Relaxed structures from a DFT study of a vacancy of O next to a vacancy of Zr in ZrO2 (P21/c)

They can include metastable forms and reference structures, such as a clean host or a free molecule. Learned potentials proposed many of the starting structures, and made any amorphous part.

A periodic cell (O95Zr47, charge -2), relaxed in HSE06:
142
Lattice="-4.2653 -10.3944 -5.2491 4.2653 -10.3944 5.2491 -11.1837 5.1972 5.2491" pbc="T T T"
Zr -3.402 -10.172 -3.722
O -4.949 -9.066 -2.761
O -4.473 -11.744 -2.513
O -4.476 -6.552 -2.499
O -2.631 -9.517 -1.873
O -2.563 -4.372 -1.871
O -2.591 -14.694 -1.827
O -7.757 -9.513 -1.825
Zr -6.051 -10.608 -1.547
Zr -5.979 -5.308 -1.51
Zr -3.791 -13.214 -1.063
Zr -8.921 -7.997 -1.104
Zr -3.818 -8.008 -1.099
O -2.077 -17.31 -0.818
O -7.232 -12.115 -0.83
O -2.108 -12.082 -0.77
O -2.075 -6.963 -0.796
O -12.462 -6.87 -0.787
O -7.231 -6.881 -0.788
O -0.21 -14.289 -0.166
O -0.191 -19.499 -0.118
O -5.399 -14.327 -0.112
O -0.236 -9.163 -0.114
O -10.529 -9.113 -0.136
O -5.385 -9.135 -0.137
O -10.555 -3.94 -0.124
O -0.251 -3.944 -0.09
O -5.586 -4.049 0.044
O -0.145 -1.298 -0.04
O -4.931 -11.656 0.11
O -10.093 -6.456 0.11
O -4.859 -6.492 0.114
O -3.08 -13.888 0.792
O -8.196 -8.672 0.786
O -3.033 -8.725 0.78
O -13.34 -3.511 0.796
O -8.261 -3.454 0.82
O -3.025 -3.476 0.902
Zr -6.432 -2.399 1.05
Zr -1.351 -17.927 1.112
Zr -6.482 -12.771 1.092
Zr -1.315 -12.791 1.146
Zr -11.652 -7.575 1.08
Zr -1.342 -7.576 1.11
Zr -6.471 -7.548 1.077
Zr -11.623 -2.379 1.118
Zr -1.398 -2.516 1.208
Zr -4.249 -15.374 1.542
Zr -9.395 -10.16 1.506
Zr -4.238 -10.185 1.536
Zr -9.396 -4.962 1.527
Zr 0.904 -5.001 1.537
Zr -4.253 -4.919 1.479
Zr -4.261 0.216 1.494
Zr 0.91 -15.3 1.623
Zr 0.843 -10.25 1.555
O -2.582 -16.511 1.832
O -7.694 -11.278 1.809
O -12.901 -6.119 1.816
O -7.708 -6.094 1.845
O -2.53 -6.097 1.834
O -2.519 -0.872 1.751
O -2.64 -11.368 1.865
O -7.698 -0.892 1.856
O -0.821 -14.381 2.363
O -5.847 -14.257 2.506
O -10.969 -9.06 2.477
O -5.824 -9.06 2.495
O -0.638 -9.019 2.514
O -10.983 -3.875 2.515
O -5.821 1.331 2.497
O -0.3 -11.627 2.605
O -0.658 -3.88 2.556
O -5.821 -3.843 2.572
O -5.382 -16.932 2.749
O -10.504 -11.728 2.739
O -5.391 -11.733 2.745
O -10.549 -6.536 2.719
O -5.373 -6.536 2.734
O -10.492 -1.353 2.748
O -0.2 -6.51 2.767
O -5.348 -1.331 2.761
O -8.662 -14.691 3.41
O -3.527 -14.71 3.431
O -8.635 -9.49 3.391
O -3.481 -9.495 3.413
O -8.652 -4.305 3.431
O -8.647 0.906 3.432
O 1.632 -9.618 3.517
O -3.51 -4.329 3.452
Zr -6.943 -15.804 3.723
Zr -1.746 -10.68 3.725
Zr -12.055 -10.596 3.739
Zr -6.929 -10.599 3.711
Zr -12.097 -5.428 3.716
Zr -6.918 -5.404 3.717
Zr -1.805 -5.428 3.737
Zr -12.158 -0.208 3.7
Zr -6.924 -0.223 3.703
Zr -9.841 -8.007 4.141
Zr -4.685 -8.028 4.133
Zr -4.697 -2.817 4.147
Zr -9.879 2.361 4.139
Zr -9.814 -13.161 4.184
Zr -4.699 -13.214 4.159
Zr 0.453 -8.008 4.16
Zr -9.861 -2.827 4.174
O -8.117 -12.095 4.452
O -3.023 -12.107 4.46
O -8.141 -6.865 4.484
O -2.992 -6.909 4.463
O -8.144 -1.703 4.471
O -6.261 -9.124 5.119
O -1.119 -9.07 5.109
O -6.268 -3.931 5.159
O -10.927 -6.473 5.328
O -10.956 -11.633 5.371
O -5.813 -11.646 5.369
O -0.786 -11.529 5.428
O -5.797 -6.454 5.355
O -0.657 -6.456 5.37
O -10.939 -1.291 5.407
O -5.81 -1.252 5.36
O -9.05 -8.695 6.001
O -3.941 -8.686 6.048
O 1.209 -8.662 6.046
O -3.937 -3.468 6.048
O -9.121 1.726 6.034
O -9.078 -3.507 6.089
Zr -7.369 -7.583 6.336
Zr -2.215 -7.597 6.34
Zr -7.395 -2.362 6.326
Zr -5.121 -10.198 6.786
Zr -5.098 -4.983 6.754
O -8.567 -11.332 7.054
O -3.413 -6.076 7.064
O -8.559 -0.867 7.074
O -8.601 -6.171 7.197
O -6.696 -9.049 7.755
O -6.713 -3.854 7.765
O -6.205 -6.511 7.962
Zr -7.723 -5.258 8.866

A periodic cell (O95Zr47, charge -3, net moment 1 μB), relaxed in HSE06:
142
Lattice="-4.2653 -10.3944 -5.2491 4.2653 -10.3944 5.2491 -11.1837 5.1972 5.2491" pbc="T T T"
Zr -3.386 -10.205 -3.725
O -4.948 -9.065 -2.744
O -4.477 -11.703 -2.486
O -4.451 -6.549 -2.506
O -2.583 -14.661 -1.85
O -7.753 -9.491 -1.828
O -2.59 -9.489 -1.846
Zr -6.052 -10.63 -1.538
Zr -5.965 -5.319 -1.504
Zr -3.813 -13.197 -1.106
Zr -8.918 -8 -1.103
Zr -3.815 -8.024 -1.103
O -2.101 -17.277 -0.786
O -7.263 -12.092 -0.778
O -2.104 -12.077 -0.764
O -12.375 -6.914 -0.805
O -7.227 -6.881 -0.784
O -2.12 -6.854 -0.779
O -0.215 -14.319 -0.169
O -0.236 -19.529 -0.111
O -5.387 -14.305 -0.123
O -0.23 -9.156 -0.117
O -10.507 -9.125 -0.133
O -5.379 -9.138 -0.128
O -0.212 -3.958 -0.141
O -10.559 -3.932 -0.124
O -5.599 -4.052 0.045
O -4.937 -11.662 0.126
O -4.868 -6.502 0.112
O -10.058 -6.449 0.117
O -3.044 -13.906 0.774
O -8.191 -8.681 0.8
O -3.023 -8.737 0.764
O -2.963 -3.691 0.809
O -13.356 -3.495 0.795
O -8.263 -3.454 0.821
Zr -1.496 -2.417 0.96
Zr -1.36 -17.967 1.114
Zr -6.491 -12.777 1.101
Zr -1.3 -12.785 1.147
Zr -11.63 -7.577 1.083
Zr -6.476 -7.558 1.083
Zr -1.35 -7.566 1.115
Zr -11.657 -2.378 1.106
Zr -6.441 -2.402 1.058
Zr -4.223 -15.364 1.528
Zr 0.861 -15.38 1.497
Zr -9.399 -10.172 1.519
Zr -4.237 -10.186 1.538
Zr 0.865 -10.218 1.549
Zr -9.395 -4.965 1.527
Zr 0.884 -4.955 1.532
Zr -4.265 -4.947 1.489
Zr -4.279 0.219 1.503
O -2.56 -16.514 1.844
O -7.703 -11.29 1.837
O -12.829 -6.1 1.833
O -7.692 -6.084 1.838
O -2.581 -0.912 1.836
O -2.648 -11.387 1.872
O -2.571 -6.173 1.891
O -7.709 -0.9 1.853
O -0.698 -14.376 2.403
O -5.824 -14.265 2.501
O -10.959 -9.055 2.481
O -5.825 -9.071 2.5
O -0.68 -9.007 2.51
O -10.971 -3.864 2.508
O -0.652 -3.865 2.509
O -5.826 1.336 2.494
O -0.3 -11.601 2.591
O -5.825 -3.851 2.576
O -5.36 -16.932 2.743
O -5.38 -6.552 2.749
O -10.505 -6.54 2.732
O -0.195 -6.502 2.749
O -10.514 -11.714 2.756
O -5.395 -11.738 2.757
O -10.512 -1.35 2.752
O -5.362 -1.335 2.775
O -8.641 -14.703 3.428
O -3.495 -14.691 3.42
O -8.647 -9.51 3.425
O -3.477 -9.49 3.408
O 1.65 -9.49 3.41
O -8.65 -4.329 3.441
O -3.499 -4.299 3.436
O -8.644 0.899 3.415
Zr -6.926 -15.812 3.717
Zr -1.74 -10.674 3.724
Zr -12.087 -10.608 3.716
Zr -6.936 -10.611 3.729
Zr -12.085 -5.43 3.724
Zr -6.918 -5.421 3.727
Zr -1.789 -5.4 3.712
Zr -12.035 -0.255 3.718
Zr -6.935 -0.224 3.711
Zr -9.842 -8.005 4.143
Zr -4.678 -8.024 4.141
Zr 0.452 -8.01 4.135
Zr -9.855 -13.223 4.157
Zr -4.695 -13.215 4.16
Zr -9.834 -2.84 4.176
Zr -4.705 -2.824 4.161
Zr -9.855 2.397 4.16
O 2.309 -12.104 4.418
O -8.116 -6.933 4.448
O -8.152 -12.092 4.468
O -3.031 -12.099 4.465
O -2.999 -6.88 4.483
O -8.135 -1.706 4.461
O -6.256 -9.127 5.125
O -1.116 -9.062 5.105
O -6.274 -3.937 5.152
O -10.923 -6.486 5.325
O -10.962 -11.663 5.369
O -5.832 -11.649 5.379
O -0.805 -11.527 5.44
O -5.802 -6.457 5.37
O -0.657 -6.432 5.365
O -10.947 -1.285 5.387
O -5.816 -1.262 5.385
O -10.846 3.928 5.376
O -3.93 -8.689 6.041
O 1.217 -8.695 6.028
O -9.062 1.695 6.028
O -9.094 -8.684 6.086
O -9.093 -3.466 6.051
O -3.939 -3.491 6.056
Zr -2.213 -7.568 6.337
Zr -7.385 -7.573 6.357
Zr -7.39 -2.379 6.359
Zr -5.113 -10.177 6.78
Zr -5.144 -4.978 6.782
O -8.538 -6.041 7.029
O -8.584 -11.273 7.107
O -3.426 -6.085 7.085
O -8.579 -0.884 7.087
O -6.717 -9.065 7.755
O -6.676 -3.832 7.752
O -6.231 -6.536 7.979
Zr -7.836 -5.448 8.984

A periodic cell (O95Zr47, charge -2), relaxed in DD-r2SCAN (20.6% exact exchange):
142
Lattice="-4.2734 -10.3983 -5.2344 4.2734 -10.3983 5.2344 -11.1317 5.1992 5.2344" pbc="T T T"
Zr -3.409 -10.185 -3.714
O -4.95 -9.07 -2.746
O -4.462 -11.754 -2.511
O -4.466 -6.56 -2.498
O -2.607 -14.727 -1.799
O -7.758 -9.543 -1.796
O -2.648 -9.55 -1.845
O -2.59 -4.403 -1.833
Zr -6.038 -10.608 -1.539
Zr -5.967 -5.312 -1.504
Zr -3.785 -13.216 -1.057
Zr -8.902 -7.997 -1.1
Zr -3.809 -8.009 -1.097
O -7.193 -12.151 -0.852
O -2.053 -17.346 -0.838
O -2.085 -12.114 -0.789
O -2.05 -6.997 -0.817
O -12.41 -6.9 -0.805
O -7.198 -6.909 -0.804
O -0.214 -14.297 -0.157
O -0.198 -19.509 -0.111
O -5.391 -14.338 -0.102
O -0.241 -9.169 -0.105
O -10.508 -9.121 -0.129
O -5.375 -9.141 -0.128
O -10.53 -3.946 -0.115
O -0.266 -3.944 -0.081
O -5.571 -4.057 0.046
O -0.125 -1.298 -0.035
O -4.909 -11.66 0.106
O -10.055 -6.459 0.105
O -4.839 -6.494 0.109
O -3.084 -13.871 0.812
O -8.186 -8.654 0.804
O -3.039 -8.703 0.801
O -13.317 -3.488 0.817
O -8.244 -3.438 0.836
O -3.042 -3.44 0.949
Zr -6.403 -2.405 1.045
Zr -1.339 -17.942 1.11
Zr -6.457 -12.783 1.092
Zr -1.304 -12.802 1.146
Zr -11.612 -7.585 1.078
Zr -6.447 -7.558 1.076
Zr -1.332 -7.586 1.108
Zr -11.585 -2.385 1.117
Zr -1.389 -2.517 1.212
Zr -4.231 -15.386 1.539
Zr -9.363 -10.17 1.502
Zr -4.222 -10.194 1.533
Zr -9.362 -4.97 1.523
Zr 0.905 -5.008 1.534
Zr -4.237 -4.931 1.478
Zr -4.241 0.208 1.49
Zr 0.911 -15.31 1.62
Zr 0.848 -10.259 1.551
O -2.482 -0.844 1.729
O -2.552 -16.498 1.806
O -7.645 -11.258 1.783
O -2.604 -11.345 1.836
O -12.836 -6.096 1.789
O -7.661 -6.077 1.823
O -2.496 -6.073 1.806
O -7.653 -0.874 1.834
O -0.815 -14.384 2.365
O -5.827 -14.26 2.508
O -10.935 -9.063 2.478
O -5.806 -9.061 2.497
O -0.634 -9.027 2.514
O -10.948 -3.875 2.515
O -5.8 1.331 2.497
O -0.28 -11.641 2.6
O -0.652 -3.882 2.559
O -5.801 -3.844 2.569
O -5.35 -16.943 2.736
O -10.455 -11.735 2.726
O -5.356 -11.74 2.734
O -10.499 -6.542 2.706
O -5.338 -6.541 2.721
O -10.444 -1.357 2.737
O -5.314 -1.336 2.748
O -0.181 -6.52 2.753
O -8.641 -14.723 3.424
O -3.519 -14.741 3.441
O -8.613 -9.519 3.402
O -3.476 -9.525 3.426
O -8.628 -4.329 3.441
O -8.628 0.88 3.447
O 1.625 -9.646 3.531
O -3.512 -4.369 3.476
Zr -6.906 -15.807 3.714
Zr -1.721 -10.68 3.717
Zr -12.004 -10.597 3.73
Zr -6.892 -10.6 3.704
Zr -12.045 -5.426 3.707
Zr -6.881 -5.402 3.707
Zr -1.784 -5.428 3.73
Zr -12.108 -0.203 3.695
Zr -6.889 -0.221 3.694
Zr -4.669 -13.216 4.15
Zr -9.797 -8.007 4.13
Zr -4.656 -8.029 4.123
Zr 0.469 -8.008 4.15
Zr -4.667 -2.816 4.134
Zr -9.837 2.367 4.132
Zr -9.771 -13.163 4.171
Zr -9.817 -2.824 4.163
O -8.058 -12.127 4.418
O -2.98 -12.135 4.428
O -2.944 -6.943 4.429
O -8.087 -1.729 4.442
O -8.082 -6.892 4.453
O -6.23 -9.132 5.113
O -1.1 -9.078 5.103
O -6.238 -3.936 5.151
O -10.868 -6.473 5.309
O -5.751 -6.456 5.337
O -0.626 -6.458 5.349
O -5.764 -1.252 5.34
O -5.768 -11.651 5.351
O -10.894 -11.635 5.353
O -0.753 -11.534 5.407
O -10.881 -1.286 5.386
O -9.015 -8.678 6.005
O -9.093 1.753 6.042
O -3.924 -8.667 6.055
O 1.213 -8.643 6.051
O -9.044 -3.488 6.095
O -3.923 -3.441 6.057
Zr -7.319 -7.593 6.32
Zr -2.183 -7.608 6.324
Zr -7.347 -2.368 6.312
Zr -5.058 -4.989 6.736
Zr -5.082 -10.209 6.771
O -8.493 -11.305 7.014
O -3.357 -6.053 7.022
O -8.489 -0.842 7.034
O -8.534 -6.153 7.159
O -6.656 -9.051 7.744
O -6.67 -3.853 7.75
O -6.152 -6.517 7.939
Zr -7.671 -5.259 8.85

A periodic cell (O95Zr47, charge -3, net moment 1 μB), relaxed in DD-r2SCAN (20.6% exact exchange):
142
Lattice="-4.2734 -10.3983 -5.2344 4.2734 -10.3983 5.2344 -11.1317 5.1992 5.2344" pbc="T T T"
Zr -3.391 -10.213 -3.716
O -4.951 -9.067 -2.73
O -4.469 -11.715 -2.489
O -4.443 -6.555 -2.505
O -2.602 -14.694 -1.826
O -7.757 -9.522 -1.802
O -2.606 -9.515 -1.823
Zr -6.041 -10.63 -1.535
Zr -5.96 -5.324 -1.501
Zr -3.809 -13.2 -1.104
Zr -8.903 -8.002 -1.102
Zr -3.811 -8.025 -1.101
O -2.08 -17.311 -0.808
O -7.228 -12.127 -0.802
O -2.086 -12.107 -0.785
O -12.327 -6.944 -0.826
O -7.198 -6.909 -0.802
O -2.106 -6.877 -0.795
O -0.222 -14.326 -0.162
O -0.246 -19.54 -0.105
O -5.38 -14.316 -0.118
O -0.24 -9.162 -0.113
O -10.487 -9.134 -0.128
O -5.374 -9.146 -0.121
O -0.22 -3.966 -0.131
O -10.536 -3.938 -0.119
O -5.591 -4.064 0.046
O -4.916 -11.666 0.118
O -10.024 -6.451 0.108
O -4.852 -6.506 0.108
O -3.048 -13.892 0.79
O -8.186 -8.662 0.817
O -3.029 -8.72 0.779
O -13.332 -3.474 0.81
O -8.25 -3.437 0.837
O -2.99 -3.644 0.857
Zr -1.482 -2.422 0.962
Zr -1.349 -17.981 1.108
Zr -6.469 -12.789 1.097
Zr -1.291 -12.798 1.145
Zr -11.592 -7.586 1.078
Zr -6.455 -7.57 1.081
Zr -1.34 -7.577 1.11
Zr -11.619 -2.386 1.1
Zr -6.413 -2.409 1.05
Zr -4.209 -15.377 1.522
Zr 0.865 -15.388 1.496
Zr -9.369 -10.184 1.513
Zr -4.223 -10.196 1.533
Zr 0.869 -10.229 1.543
Zr -9.363 -4.973 1.521
Zr -4.257 -4.959 1.491
Zr 0.885 -4.965 1.525
Zr -4.262 0.213 1.497
O -2.532 -16.501 1.817
O -2.617 -11.37 1.845
O -7.656 -11.27 1.807
O -12.768 -6.079 1.806
O -7.65 -6.067 1.815
O -7.664 -0.883 1.829
O -2.542 -0.879 1.802
O -2.542 -6.15 1.863
O -0.693 -14.382 2.405
O -5.807 -14.269 2.499
O -10.927 -9.059 2.479
O -5.809 -9.074 2.499
O -0.677 -9.014 2.506
O -10.937 -3.864 2.505
O -0.651 -3.868 2.505
O -5.809 1.335 2.493
O -0.282 -11.615 2.584
O -5.81 -3.852 2.573
O -5.33 -16.942 2.727
O -10.467 -11.724 2.74
O -5.363 -11.746 2.743
O -5.35 -6.559 2.736
O -10.459 -6.546 2.717
O -0.179 -6.512 2.733
O -10.469 -1.353 2.736
O -5.328 -1.34 2.758
O -8.622 -14.735 3.438
O -3.492 -14.722 3.427
O -8.628 -9.54 3.432
O -3.472 -9.518 3.417
O 1.639 -9.525 3.424
O -8.626 0.871 3.427
O -8.632 -4.356 3.452
O -3.504 -4.34 3.461
Zr -6.893 -15.815 3.705
Zr -1.717 -10.676 3.713
Zr -12.037 -10.608 3.705
Zr -6.902 -10.612 3.717
Zr -12.034 -5.429 3.712
Zr -6.886 -5.421 3.719
Zr -1.772 -5.4 3.702
Zr -11.991 -0.246 3.703
Zr -6.9 -0.224 3.7
Zr -9.815 -13.225 4.144
Zr -4.667 -13.217 4.148
Zr -9.799 -8.007 4.129
Zr -4.652 -8.026 4.13
Zr 0.464 -8.011 4.123
Zr -4.679 -2.823 4.149
Zr -9.814 2.4 4.147
Zr -9.795 -2.836 4.163
O 2.355 -12.157 4.374
O -8.095 -12.123 4.432
O -2.99 -12.126 4.433
O -8.06 -6.961 4.415
O -2.955 -6.912 4.449
O -8.08 -1.734 4.428
O -6.228 -9.135 5.117
O -1.101 -9.071 5.096
O -6.247 -3.943 5.144
O -10.904 -11.664 5.347
O -10.866 -6.487 5.304
O -5.759 -6.46 5.349
O -0.628 -6.436 5.341
O -5.788 -11.655 5.357
O -0.771 -11.534 5.416
O -10.892 -1.286 5.363
O -5.773 -1.263 5.361
O -10.786 3.936 5.355
O -3.914 -8.671 6.046
O 1.217 -8.673 6.032
O -9.031 1.717 6.03
O -9.058 -8.67 6.08
O -3.926 -3.465 6.063
O -9.066 -3.444 6.056
Zr -7.339 -7.583 6.339
Zr -2.182 -7.579 6.318
Zr -7.345 -2.388 6.341
Zr -5.075 -10.19 6.76
Zr -5.106 -4.987 6.762
O -3.372 -6.063 7.042
O -8.469 -6.021 6.986
O -8.51 -0.862 7.045
O -8.518 -11.26 7.065
O -6.674 -9.068 7.738
O -6.638 -3.835 7.738
O -6.174 -6.542 7.95
Zr -7.78 -5.452 8.959

A periodic cell (O95Zr47, charge -2), relaxed in r2SCAN:
142
Lattice="-4.2817 -10.4501 -5.2588 4.2817 -10.4501 5.2588 -11.1779 5.2251 5.2588" pbc="T T T"
Zr -3.418 -10.232 -3.733
O -4.968 -9.114 -2.76
O -4.47 -11.813 -2.52
O -4.475 -6.593 -2.51
O -2.615 -14.805 -1.801
O -7.783 -9.593 -1.8
O -2.656 -9.601 -1.848
O -2.602 -4.428 -1.837
Zr -6.055 -10.666 -1.544
Zr -5.983 -5.341 -1.509
Zr -3.798 -13.287 -1.064
Zr -3.824 -8.053 -1.105
Zr -8.933 -8.042 -1.107
O -7.219 -12.212 -0.857
O -2.059 -17.436 -0.848
O -2.091 -12.178 -0.798
O -2.056 -7.034 -0.826
O -12.451 -6.938 -0.814
O -7.222 -6.946 -0.814
O -0.219 -14.369 -0.157
O -0.203 -19.605 -0.112
O -5.413 -14.412 -0.104
O -10.548 -9.167 -0.13
O -5.397 -9.187 -0.13
O -0.246 -9.216 -0.106
O -10.571 -3.966 -0.116
O -0.27 -3.962 -0.084
O -5.593 -4.072 0.042
O -0.123 -1.302 -0.034
O -4.924 -11.717 0.108
O -10.087 -6.49 0.107
O -4.853 -6.523 0.109
O -3.098 -13.934 0.823
O -8.216 -8.694 0.813
O -3.051 -8.742 0.81
O -13.366 -3.501 0.827
O -8.274 -3.452 0.844
O -3.054 -3.455 0.946
Zr -1.343 -18.027 1.116
Zr -6.479 -12.842 1.099
Zr -11.652 -7.619 1.086
Zr -6.469 -7.591 1.082
Zr -1.336 -7.618 1.114
Zr -11.625 -2.392 1.125
Zr -6.425 -2.413 1.053
Zr -1.308 -12.863 1.153
Zr -1.392 -2.524 1.218
Zr -4.251 -15.459 1.544
Zr -9.4 -10.217 1.507
Zr -4.24 -10.239 1.538
Zr -9.399 -4.99 1.529
Zr 0.904 -5.028 1.539
Zr -4.255 -4.949 1.482
Zr -4.258 0.213 1.496
Zr 0.911 -15.382 1.626
Zr 0.845 -10.307 1.556
O -2.495 -0.848 1.737
O -2.563 -16.575 1.807
O -2.614 -11.397 1.839
O -7.675 -11.312 1.788
O -12.884 -6.123 1.792
O -7.69 -6.103 1.826
O -2.507 -6.1 1.81
O -7.683 -0.876 1.837
O -0.824 -14.453 2.379
O -5.855 -14.331 2.519
O -10.98 -9.107 2.489
O -5.834 -9.105 2.507
O -0.643 -9.071 2.524
O -10.994 -3.894 2.527
O -5.827 1.338 2.508
O -0.279 -11.702 2.617
O -5.828 -3.863 2.578
O -0.661 -3.901 2.57
O -10.493 -11.795 2.74
O -5.374 -11.799 2.748
O -10.536 -6.575 2.721
O -5.356 -6.574 2.734
O -5.369 -17.029 2.75
O -0.182 -6.553 2.767
O -10.482 -1.365 2.751
O -5.334 -1.344 2.761
O -8.676 -14.8 3.445
O -8.648 -9.57 3.423
O -3.493 -9.575 3.446
O -3.536 -14.819 3.462
O -8.663 -4.353 3.462
O -3.526 -4.389 3.492
O -8.663 0.881 3.467
O 1.625 -9.7 3.554
Zr -6.933 -15.89 3.734
Zr -12.05 -10.654 3.75
Zr -6.919 -10.657 3.723
Zr -1.73 -10.737 3.736
Zr -12.092 -5.458 3.727
Zr -1.793 -5.46 3.749
Zr -6.908 -5.434 3.727
Zr -12.156 -0.207 3.714
Zr -6.916 -0.227 3.714
Zr -9.838 -8.052 4.147
Zr -4.68 -8.073 4.14
Zr -9.878 2.375 4.149
Zr -4.693 -13.287 4.167
Zr -9.812 -13.232 4.189
Zr 0.464 -8.052 4.167
Zr -9.86 -2.842 4.18
Zr -4.691 -2.833 4.153
O -8.092 -12.189 4.436
O -2.995 -12.198 4.444
O -2.961 -6.979 4.445
O -8.115 -6.931 4.467
O -8.122 -1.741 4.458
O -6.262 -9.179 5.136
O -1.114 -9.126 5.125
O -6.27 -3.956 5.174
O -10.91 -6.506 5.336
O -10.937 -11.691 5.379
O -5.792 -11.709 5.376
O -0.755 -11.596 5.432
O -5.775 -6.487 5.363
O -0.632 -6.491 5.375
O -10.924 -1.291 5.411
O -5.788 -1.258 5.366
O -9.056 -8.716 6.039
O -3.946 -8.708 6.088
O 1.209 -8.683 6.084
O -9.085 -3.503 6.129
O -3.944 -3.457 6.089
O -9.133 1.765 6.075
Zr -7.381 -2.376 6.343
Zr -7.35 -7.625 6.351
Zr -2.196 -7.643 6.356
Zr -5.11 -10.255 6.8
Zr -5.086 -5.01 6.766
O -8.532 -11.357 7.042
O -3.377 -6.081 7.05
O -8.528 -0.843 7.061
O -8.573 -6.18 7.186
O -6.694 -9.097 7.778
O -6.706 -3.872 7.786
O -6.181 -6.552 7.977
Zr -7.708 -5.287 8.892

A periodic cell (O95Zr47, charge -3, net moment 1 μB), relaxed in r2SCAN:
142
Lattice="-4.2817 -10.4501 -5.2588 4.2817 -10.4501 5.2588 -11.1779 5.2251 5.2588" pbc="T T T"
Zr -3.401 -10.259 -3.736
O -4.969 -9.111 -2.743
O -4.48 -11.776 -2.502
O -4.452 -6.588 -2.518
O -2.61 -14.772 -1.829
O -7.784 -9.573 -1.804
O -2.613 -9.565 -1.826
Zr -6.058 -10.686 -1.539
Zr -5.974 -5.353 -1.507
Zr -3.823 -13.27 -1.112
Zr -3.825 -8.068 -1.109
Zr -8.934 -8.045 -1.109
O -2.086 -17.402 -0.818
O -7.251 -12.192 -0.813
O -2.092 -12.171 -0.794
O -12.37 -6.983 -0.835
O -7.221 -6.946 -0.812
O -2.111 -6.91 -0.804
O -0.229 -14.398 -0.164
O -0.251 -19.639 -0.107
O -5.403 -14.388 -0.119
O -10.528 -9.181 -0.13
O -5.396 -9.191 -0.124
O -0.244 -9.21 -0.113
O -10.577 -3.958 -0.12
O -0.227 -3.987 -0.132
O -5.612 -4.08 0.042
O -4.93 -11.722 0.119
O -10.057 -6.482 0.11
O -4.866 -6.535 0.108
O -3.061 -13.956 0.8
O -3.041 -8.758 0.788
O -8.216 -8.702 0.825
O -13.382 -3.488 0.819
O -8.278 -3.452 0.845
O -3.013 -3.644 0.876
Zr -1.487 -2.426 0.973
Zr -1.354 -18.066 1.115
Zr -6.491 -12.848 1.104
Zr -11.634 -7.619 1.085
Zr -6.478 -7.603 1.087
Zr -1.344 -7.608 1.117
Zr -11.661 -2.392 1.108
Zr -6.433 -2.417 1.057
Zr -1.294 -12.859 1.152
Zr 0.863 -15.461 1.498
Zr -4.228 -15.448 1.527
Zr 0.867 -10.277 1.548
Zr -9.407 -10.23 1.517
Zr -4.241 -10.242 1.538
Zr -9.401 -4.993 1.526
Zr -4.278 -4.979 1.498
Zr 0.883 -4.986 1.531
Zr -4.282 0.219 1.503
O -2.542 -16.578 1.818
O -2.625 -11.422 1.847
O -7.684 -11.322 1.81
O -12.816 -6.105 1.809
O -7.678 -6.094 1.818
O -7.693 -0.884 1.831
O -2.552 -0.875 1.805
O -2.551 -6.171 1.863
O -0.701 -14.45 2.418
O -5.835 -14.339 2.51
O -10.973 -9.103 2.49
O -5.836 -9.118 2.509
O -0.687 -9.06 2.517
O -10.983 -3.883 2.517
O -0.661 -3.887 2.515
O -5.836 1.343 2.503
O -0.28 -11.676 2.602
O -5.838 -3.871 2.583
O -5.349 -17.027 2.741
O -10.496 -6.58 2.731
O -5.368 -6.592 2.749
O -0.179 -6.546 2.746
O -10.504 -11.783 2.753
O -5.381 -11.806 2.756
O -10.503 -1.362 2.751
O -5.347 -1.349 2.77
O -3.508 -14.799 3.447
O -3.49 -9.57 3.438
O 1.638 -9.578 3.446
O -8.661 0.871 3.449
O -8.657 -14.812 3.459
O -8.663 -9.59 3.452
O -8.666 -4.382 3.472
O -3.523 -4.368 3.486
Zr -6.92 -15.898 3.725
Zr -12.084 -10.667 3.723
Zr -6.929 -10.669 3.736
Zr -1.726 -10.733 3.732
Zr -12.081 -5.461 3.731
Zr -6.913 -5.454 3.738
Zr -1.781 -5.431 3.722
Zr -12.026 -0.255 3.724
Zr -6.928 -0.229 3.719
Zr -9.842 -8.052 4.145
Zr -4.676 -8.071 4.147
Zr 0.459 -8.056 4.14
Zr -9.857 -13.296 4.161
Zr -4.691 -13.288 4.166
Zr -9.835 -2.858 4.181
Zr -4.702 -2.842 4.167
Zr -9.857 2.408 4.165
O -8.13 -12.185 4.449
O -3.004 -12.19 4.449
O 2.354 -12.225 4.392
O -8.095 -6.998 4.432
O -8.112 -1.748 4.443
O -2.97 -6.953 4.462
O -6.26 -9.182 5.139
O -1.116 -9.119 5.119
O -6.279 -3.964 5.167
O -10.908 -6.519 5.331
O -10.947 -11.723 5.371
O -5.812 -11.712 5.383
O -0.771 -11.596 5.439
O -5.783 -6.492 5.374
O -0.634 -6.467 5.367
O -10.93 -1.293 5.388
O -5.796 -1.269 5.386
O -10.828 3.957 5.379
O -9.098 -8.711 6.113
O -3.936 -8.711 6.079
O 1.212 -8.712 6.065
O -9.105 -3.46 6.09
O -3.949 -3.478 6.097
O -9.074 1.73 6.064
Zr -2.196 -7.612 6.35
Zr -7.372 -7.618 6.37
Zr -7.377 -2.396 6.373
Zr -5.101 -10.236 6.789
Zr -5.135 -5.007 6.792
O -8.51 -6.052 7.017
O -8.558 -11.312 7.098
O -3.393 -6.09 7.068
O -8.549 -0.862 7.072
O -6.711 -9.114 7.774
O -6.675 -3.854 7.772
O -6.204 -6.576 7.987
Zr -7.818 -5.486 9.003
